Relaxed structures from a DFT study of gaseous TeMe; name: methyltellurium

They can include metastable forms and fragments. An ion may have rearranged or come apart. Learned potentials proposed many of the starting structures.

The neutral form of TeMe (1 C, 3 H and 1 Te atoms, doublet), relaxed in ωB97X-D3(BJ):
5
pbc="F F F"
Te 0.875 -1.159 -1.25
C -0.088 0.14 0.132
H -0.669 0.892 -0.398
H 0.645 0.604 0.788
H -0.762 -0.478 0.728

The cation of TeMe (1 C, 3 H and 1 Te atoms, charge +1, triplet), relaxed in ωB97X-D3(BJ):
5
pbc="F F F"
Te 0.762 -1.212 -1.214
C -0.087 0.139 0.139
H -0.604 0.912 -0.433
H 0.718 0.571 0.737
H -0.788 -0.41 0.771

The anion of TeMe (1 C, 3 H and 1 Te atoms, charge -1, singlet), relaxed in ωB97X-D3(BJ):
5
pbc="F F F"
Te 0.908 -1.184 -1.275
C -0.097 0.126 0.136
H -0.648 0.9 -0.4
H 0.634 0.604 0.791
H -0.797 -0.446 0.747
